Relaxed surfaces of Cu2ZrTe3 (C2/m)

Miller indices refer to the conventional cell with roughly a = 20.5 Å, b = 4.1 Å, c = 7.4 Å, beta = 99.1°. A slab's termination, or an adsorbate's site, needn't be the most stable one. Unless it was free, the lattice is the bulk crystal's, which may come from another functional.

A (20-1) slab with OH added as an adsorbate (16 Cu, 1 H, 1 O, 24 Te and 8 Zr atoms), relaxed in RPBE with the first 24 atoms held:
50
Lattice="8.3013 0 0 2.0753 11.8497 0 0 0 25.9575" pbc="T T F"
Te 2.075 7.412 6.228
Te 6.226 7.412 6.228
Te 2.075 3.333 6.638
Te 6.226 3.333 6.638
Zr 4.151 5.522 7.038
Zr 8.301 5.522 7.038
Te 4.151 10.927 7.153
Te 8.301 10.927 7.153
Cu 2.075 9.539 8.038
Cu 6.226 9.539 8.038
Cu 2.075 1.41 8.448
Cu 6.226 1.41 8.448
Cu 4.151 3.114 8.526
Cu 8.301 3.114 8.526
Cu 2.075 6.857 8.805
Cu 6.226 6.857 8.805
Te 4.151 5.509 9.764
Te 8.301 5.509 9.764
Zr 4.151 10.788 9.935
Zr 8.301 10.788 9.935
Te 4.151 1.184 10.31
Te 8.301 1.184 10.31
Te 2.075 8.88 10.585
Te 6.226 8.88 10.585
Te 6.224 3.746 12.853
Te 2.078 3.76 12.85
Te 8.299 11.422 13.091
Te 4.154 11.385 13.157
Zr 4.138 1.84 13.468
Zr 8.314 1.834 13.461
Te 8.3 7.092 13.703
Te 4.153 7.154 13.87
Cu 2.091 5.779 14.693
Cu 6.213 5.771 14.691
Cu 8.297 9.503 14.904
Cu 2.071 11.19 14.912
Cu 6.23 11.202 14.925
Cu 4.154 9.464 15.13
Cu 2.067 3.08 15.387
Cu 6.235 3.075 15.385
Te 8.301 1.661 16.244
Te 4.153 1.682 16.252
Zr 8.3 7.102 16.438
Te 1.967 9.381 16.797
Te 6.335 9.384 16.802
Zr 4.152 7.097 16.852
Te 2.003 5.113 17.222
Te 6.3 5.114 17.223
O 4.151 7.654 18.718
H 4.155 8.372 19.365

A (20-1) slab (16 Cu, 24 Te and 8 Zr atoms), relaxed in RPBE with the first 24 atoms held:
48
Lattice="8.3013 0 0 2.0753 11.8497 0 0 0 25.9575" pbc="T T F"
Te 2.075 7.412 6.228
Te 6.226 7.412 6.228
Te 2.075 3.333 6.638
Te 6.226 3.333 6.638
Zr 4.151 5.522 7.038
Zr 8.301 5.522 7.038
Te 4.151 10.927 7.153
Te 8.301 10.927 7.153
Cu 2.075 9.539 8.038
Cu 6.226 9.539 8.038
Cu 2.075 1.41 8.448
Cu 6.226 1.41 8.448
Cu 4.151 3.114 8.526
Cu 8.301 3.114 8.526
Cu 2.075 6.857 8.805
Cu 6.226 6.857 8.805
Te 4.151 5.509 9.764
Te 8.301 5.509 9.764
Zr 4.151 10.788 9.935
Zr 8.301 10.788 9.935
Te 4.151 1.184 10.31
Te 8.301 1.184 10.31
Te 2.075 8.88 10.585
Te 6.226 8.88 10.585
Te 2.076 3.717 12.891
Te 6.226 3.719 12.894
Te 4.151 11.409 13.163
Te 8.302 11.412 13.161
Zr 4.152 1.81 13.539
Zr 8.3 1.809 13.539
Te 4.151 7.089 13.712
Te 8.302 7.086 13.709
Cu 2.075 5.739 14.671
Cu 6.227 5.739 14.672
Cu 8.301 9.475 14.945
Cu 4.151 9.482 14.955
Cu 2.073 11.175 15.013
Cu 6.229 11.177 15.015
Cu 2.076 3.055 15.438
Cu 6.226 3.058 15.44
Te 4.152 1.664 16.319
Te 8.301 1.665 16.318
Zr 4.15 7.075 16.438
Zr 8.303 7.073 16.437
Te 2.075 9.262 16.835
Te 6.227 9.262 16.834
Te 2.076 5.184 17.251
Te 6.226 5.187 17.253
